Relaxed structures from a DFT study of the etch step HCl(g) → Cl (held as an anion, near the surface but with no covalent bond to it) + H (on 1 O) (HCl splitting its H-Cl bond, starting over Ga and O) on amorphous InGaZnO4 with 6.9 OH per nm²

They can include metastable forms and reference structures, such as a clean host or a free molecule. Learned potentials proposed many of the starting structures, and made any amorphous part.

A slab (ClGa12H15In12O55Zn12), relaxed in r2SCAN+rVV10 with the first 49 atoms held:
107
Lattice="10.829 0 0 0.3179 10.7511 0 0 0 27.5" pbc="T T F"
H 6.159 1.301 6.038
H 9.985 6.903 6
O 6.706 1.677 6.732
H 1.831 8.44 6.737
O 10.09 6.826 6.95
O 8.868 9.608 7.05
H 6.772 5.285 7.134
O 2.513 8.651 7.381
H 3.297 10.146 7.561
Zn 3.717 7.121 7.902
Zn 6.086 3.032 8.03
O 6.423 4.947 7.963
O 2.601 5.678 8.016
In 7.698 0.346 8.124
Zn 0.766 6.134 8.088
Ga 9.493 8.29 8.071
O 3.888 10.652 8.162
O 5.386 7.717 8.442
O 4.489 2.702 9.114
O 0.259 7.92 9.051
O 1.716 3.176 9.243
Zn 1.709 9.127 9.236
Ga 4.83 9.322 9.173
O 7.258 2.042 9.269
In 2.622 1.39 9.402
H 9.552 5.044 9.396
O 10.501 5.272 9.447
O 6.345 10.305 9.376
O 8.415 7.617 9.45
In 3.377 4.463 9.578
In 6.727 6.307 9.645
O 9.246 10.389 9.787
O 0.994 0.127 9.881
O 3.435 8.629 10.243
In 5.629 1.426 10.6
O 8.09 4.944 10.619
O 4.987 5.459 10.582
Ga 10.218 0.599 10.681
O 9.913 2.411 10.734
Zn 8.079 2.971 10.749
In 10.23 7.105 10.838
In 7.68 9.351 10.783
In 0.573 3.853 10.89
O 3.678 0.929 11.12
O 2.184 5.177 11.183
Zn 4.381 7.154 11.381
O 6.287 7.765 11.385
O 6.467 2.804 11.964
Zn 2.419 8.977 11.968
O 0.564 8.507 11.878
O 6.585 0.076 11.974
O 1.537 2.351 12.113
O 10.405 5.539 12.214
Zn 5.677 4.575 12.288
Ga 8.683 4.979 12.433
O 8.768 8.319 12.438
O 9.955 0.344 12.517
Ga 2.894 1.189 12.866
O 3.29 7.313 12.903
Ga 7.118 7.548 13.078
Ga 10.277 9.34 13.08
O 8.919 3.296 13.18
O 7.192 5.72 13.22
In 2.301 5.433 13.275
O 3.054 10.104 13.326
In 10.758 2.16 13.448
In 6.526 1.249 13.604
O 4.262 4.618 13.654
O 4.445 1.665 13.881
O 5.997 8.486 14.176
Zn 4.089 8.601 14.162
O 1.636 1.331 14.456
O 0.995 4.042 14.518
Ga 4.744 3.258 14.759
O 1.254 6.596 14.826
O 10.798 9.633 14.819
O 6.607 2.944 14.999
Ga 8.402 3.349 14.977
O 7.409 0.036 15.088
Zn 1.886 10.287 15.197
H 1.803 7.267 15.291
O 9.728 2.113 15.436
O 8.371 7.936 15.447
O 9.134 4.95 15.478
Ga 6.991 9.18 15.573
Ga 0.198 5.301 15.711
O 2.88 8.654 15.724
Zn 9.198 0.328 15.785
In 1.552 2.554 16.103
Zn 10.229 8.449 16.226
O 3.648 3.189 16.278
Ga 8.369 6.359 16.399
H 3.352 8.724 16.563
H 3.785 3.896 16.919
O 10.225 6.664 16.942
O 1.468 0.67 17.003
O 5.939 8.981 17.032
O 0.932 4.276 17.164
O 6.908 5.93 17.309
O 10.021 10.038 17.34
H 0.724 0.41 17.563
H 6.439 6.739 17.556
H 6.026 9.672 17.695
H 0.55 4.36 18.044
H 10.344 6.893 18.121
H 9.592 9.89 18.189
Cl 10.32 7.431 19.56

A slab (ClGa12H15In12O55Zn12), relaxed in r2SCAN+rVV10 with the first 49 atoms held:
107
Lattice="10.829 0 0 0.3179 10.7511 0 0 0 27.5" pbc="T T F"
H 6.159 1.301 6.038
H 9.985 6.903 6
O 6.706 1.677 6.732
H 1.831 8.44 6.737
O 10.09 6.826 6.95
O 8.868 9.608 7.05
H 6.772 5.285 7.134
O 2.513 8.651 7.381
H 3.297 10.146 7.561
Zn 3.717 7.121 7.902
Zn 6.086 3.032 8.03
O 6.423 4.947 7.963
O 2.601 5.678 8.016
In 7.698 0.346 8.124
Zn 0.766 6.134 8.088
Ga 9.493 8.29 8.071
O 3.888 10.652 8.162
O 5.386 7.717 8.442
O 4.489 2.702 9.114
O 0.259 7.92 9.051
O 1.716 3.176 9.243
Zn 1.709 9.127 9.236
Ga 4.83 9.322 9.173
O 7.258 2.042 9.269
In 2.622 1.39 9.402
H 9.552 5.044 9.396
O 10.501 5.272 9.447
O 6.345 10.305 9.376
O 8.415 7.617 9.45
In 3.377 4.463 9.578
In 6.727 6.307 9.645
O 9.246 10.389 9.787
O 0.994 0.127 9.881
O 3.435 8.629 10.243
In 5.629 1.426 10.6
O 8.09 4.944 10.619
O 4.987 5.459 10.582
Ga 10.218 0.599 10.681
O 9.913 2.411 10.734
Zn 8.079 2.971 10.749
In 10.23 7.105 10.838
In 7.68 9.351 10.783
In 0.573 3.853 10.89
O 3.678 0.929 11.12
O 2.184 5.177 11.183
Zn 4.381 7.154 11.381
O 6.287 7.765 11.385
O 6.467 2.804 11.964
Zn 2.419 8.977 11.968
O 0.566 8.505 11.876
O 6.583 0.075 11.966
O 1.536 2.367 12.124
O 10.404 5.548 12.216
Zn 5.673 4.572 12.292
Ga 8.678 4.992 12.423
O 8.77 8.322 12.43
O 9.961 0.347 12.517
Ga 2.888 1.19 12.863
O 3.292 7.317 12.901
Ga 7.127 7.546 13.092
Ga 10.278 9.341 13.072
O 8.924 3.341 13.215
O 7.193 5.716 13.23
In 2.297 5.432 13.284
O 3.035 10.109 13.326
In 10.755 2.173 13.452
In 6.514 1.225 13.607
O 4.252 4.598 13.651
O 4.438 1.643 13.875
Zn 4.091 8.613 14.148
O 5.992 8.491 14.173
O 1.647 1.348 14.461
O 0.923 4.068 14.552
Ga 4.725 3.233 14.756
O 10.814 9.611 14.812
O 1.397 6.552 14.903
O 6.584 2.907 15.001
Ga 8.38 3.305 14.994
O 7.422 0.001 15.062
Zn 1.885 10.299 15.188
H 1.919 7.269 15.328
O 9.723 2.055 15.386
O 8.362 7.851 15.38
Ga 7.032 9.138 15.558
O 2.92 8.698 15.737
Zn 9.212 0.286 15.762
Ga 0.25 5.335 15.824
O 9.085 4.749 15.858
In 1.514 2.557 16.11
Zn 10.273 8.39 16.183
O 3.63 3.168 16.271
Ga 8.443 6.377 16.521
H 3.394 8.771 16.573
H 3.735 3.9 16.889
O 10.28 6.668 16.918
O 1.401 0.665 17.004
O 6.079 9.016 17.099
O 1.049 4.278 17.237
O 9.934 9.975 17.334
H 9.083 3.908 17.392
H 0.647 0.436 17.563
O 7.025 6.18 17.575
H 6.045 9.837 17.598
H 6.574 7.033 17.67
H 0.496 4.202 18.026
H 9.309 9.914 18.061
Cl 9.108 3.221 18.529

A slab (ClGa12H15In12O55Zn12), relaxed in r2SCAN+rVV10 with the first 49 atoms held:
107
Lattice="10.829 0 0 0.3179 10.7511 0 0 0 27.5" pbc="T T F"
H 6.159 1.301 6.038
H 9.985 6.903 6
O 6.706 1.677 6.732
H 1.831 8.44 6.737
O 10.09 6.826 6.95
O 8.868 9.608 7.05
H 6.772 5.285 7.134
O 2.513 8.651 7.381
H 3.297 10.146 7.561
Zn 3.717 7.121 7.902
Zn 6.086 3.032 8.03
O 6.423 4.947 7.963
O 2.601 5.678 8.016
In 7.698 0.346 8.124
Zn 0.766 6.134 8.088
Ga 9.493 8.29 8.071
O 3.888 10.652 8.162
O 5.386 7.717 8.442
O 4.489 2.702 9.114
O 0.259 7.92 9.051
O 1.716 3.176 9.243
Zn 1.709 9.127 9.236
Ga 4.83 9.322 9.173
O 7.258 2.042 9.269
In 2.622 1.39 9.402
H 9.552 5.044 9.396
O 10.501 5.272 9.447
O 6.345 10.305 9.376
O 8.415 7.617 9.45
In 3.377 4.463 9.578
In 6.727 6.307 9.645
O 9.246 10.389 9.787
O 0.994 0.127 9.881
O 3.435 8.629 10.243
In 5.629 1.426 10.6
O 8.09 4.944 10.619
O 4.987 5.459 10.582
Ga 10.218 0.599 10.681
O 9.913 2.411 10.734
Zn 8.079 2.971 10.749
In 10.23 7.105 10.838
In 7.68 9.351 10.783
In 0.573 3.853 10.89
O 3.678 0.929 11.12
O 2.184 5.177 11.183
Zn 4.381 7.154 11.381
O 6.287 7.765 11.385
O 6.467 2.804 11.964
Zn 2.419 8.977 11.968
O 0.553 8.519 11.878
O 6.566 0.065 11.974
O 1.547 2.369 12.136
O 10.405 5.54 12.203
Zn 5.664 4.557 12.276
Ga 8.685 4.982 12.426
O 9.967 0.339 12.527
O 8.755 8.314 12.472
Ga 2.906 1.194 12.886
O 3.292 7.313 12.898
Ga 7.099 7.54 13.05
Ga 10.274 9.335 13.102
O 8.939 3.328 13.211
O 7.194 5.717 13.215
In 2.306 5.425 13.276
O 3.076 10.104 13.315
In 10.759 2.164 13.456
In 6.505 1.225 13.616
O 4.296 4.653 13.679
O 4.441 1.722 13.906
O 5.982 8.364 14.222
Zn 4.071 8.602 14.177
O 1.613 1.285 14.465
O 0.973 4.037 14.537
O 1.194 6.579 14.726
Ga 4.815 3.316 14.817
O 10.718 9.548 14.874
O 6.654 2.862 15.012
Ga 8.429 3.371 15.008
O 7.747 10.674 15.005
H 5.789 5.891 15.177
H 1.705 7.261 15.212
Zn 1.827 10.251 15.229
O 9.72 2.095 15.438
O 9.072 5.005 15.607
Ga 6.892 9.172 15.624
Zn 9.186 0.303 15.738
Ga 0.165 5.317 15.726
O 2.837 8.637 15.709
O 8.167 7.834 15.869
O 6.063 5.538 16.034
In 1.563 2.543 16.087
O 3.648 3.227 16.29
Zn 10.025 8.391 16.316
Ga 7.751 6.115 16.402
H 3.342 8.723 16.528
H 3.767 3.976 16.887
O 5.603 9.418 16.868
O 1.418 0.657 17.012
O 10.756 6.766 17.003
O 0.802 4.164 17.189
H 5.569 10.319 17.201
O 9.844 10.049 17.385
H 0.678 0.446 17.596
H 10.244 6.492 17.78
H 0.2 4.047 17.931
H 9.178 10.041 18.078
Cl 8.133 5.853 18.554

A slab (ClGa12H15In12O55Zn12), relaxed in r2SCAN+rVV10 with the first 49 atoms held:
107
Lattice="10.829 0 0 0.3179 10.7511 0 0 0 27.5" pbc="T T F"
H 6.159 1.301 6.038
H 9.985 6.903 6
O 6.706 1.677 6.732
H 1.831 8.44 6.737
O 10.09 6.826 6.95
O 8.868 9.608 7.05
H 6.772 5.285 7.134
O 2.513 8.651 7.381
H 3.297 10.146 7.561
Zn 3.717 7.121 7.902
Zn 6.086 3.032 8.03
O 6.423 4.947 7.963
O 2.601 5.678 8.016
In 7.698 0.346 8.124
Zn 0.766 6.134 8.088
Ga 9.493 8.29 8.071
O 3.888 10.652 8.162
O 5.386 7.717 8.442
O 4.489 2.702 9.114
O 0.259 7.92 9.051
O 1.716 3.176 9.243
Zn 1.709 9.127 9.236
Ga 4.83 9.322 9.173
O 7.258 2.042 9.269
In 2.622 1.39 9.402
H 9.552 5.044 9.396
O 10.501 5.272 9.447
O 6.345 10.305 9.376
O 8.415 7.617 9.45
In 3.377 4.463 9.578
In 6.727 6.307 9.645
O 9.246 10.389 9.787
O 0.994 0.127 9.881
O 3.435 8.629 10.243
In 5.629 1.426 10.6
O 8.09 4.944 10.619
O 4.987 5.459 10.582
Ga 10.218 0.599 10.681
O 9.913 2.411 10.734
Zn 8.079 2.971 10.749
In 10.23 7.105 10.838
In 7.68 9.351 10.783
In 0.573 3.853 10.89
O 3.678 0.929 11.12
O 2.184 5.177 11.183
Zn 4.381 7.154 11.381
O 6.287 7.765 11.385
O 6.467 2.804 11.964
Zn 2.419 8.977 11.968
O 0.559 8.516 11.874
O 6.568 0.07 11.964
O 1.55 2.374 12.138
O 10.401 5.538 12.205
Zn 5.665 4.558 12.272
Ga 8.68 4.985 12.429
O 8.762 8.32 12.445
O 9.973 0.342 12.524
Ga 2.904 1.194 12.88
O 3.29 7.307 12.901
Ga 7.113 7.565 13.076
Ga 10.272 9.336 13.087
O 8.941 3.333 13.219
O 7.193 5.732 13.222
In 2.304 5.419 13.276
O 3.061 10.104 13.318
In 10.762 2.163 13.456
In 6.499 1.218 13.61
O 4.296 4.647 13.68
O 4.438 1.716 13.896
O 5.971 8.452 14.199
Zn 4.068 8.602 14.167
O 1.62 1.289 14.463
O 0.966 4.026 14.544
O 1.188 6.566 14.731
Ga 4.807 3.301 14.814
O 10.737 9.546 14.853
O 6.647 2.856 15.009
Ga 8.427 3.329 15.014
O 7.766 10.676 14.969
H 5.739 5.813 15.079
H 1.701 7.25 15.21
Zn 1.816 10.246 15.199
O 9.73 2.07 15.438
O 8.243 7.747 15.497
Ga 6.983 9.151 15.596
O 9.071 4.94 15.669
Ga 0.168 5.293 15.738
O 2.847 8.646 15.71
Zn 9.193 0.286 15.753
O 6.022 5.569 15.971
In 1.565 2.525 16.093
Ga 7.733 6.13 16.239
Zn 10.021 8.334 16.22
O 3.639 3.22 16.283
H 3.275 8.721 16.57
H 3.76 3.958 16.892
O 1.38 0.633 16.996
O 10.744 6.745 16.998
O 6.087 9.298 17.147
O 0.839 4.156 17.199
O 9.696 9.928 17.343
H 0.698 0.433 17.646
H 6.153 8.493 17.672
H 10.19 6.514 17.758
H 8.941 9.89 17.938
H 0.281 4.058 17.975
Cl 7.947 6.315 18.434
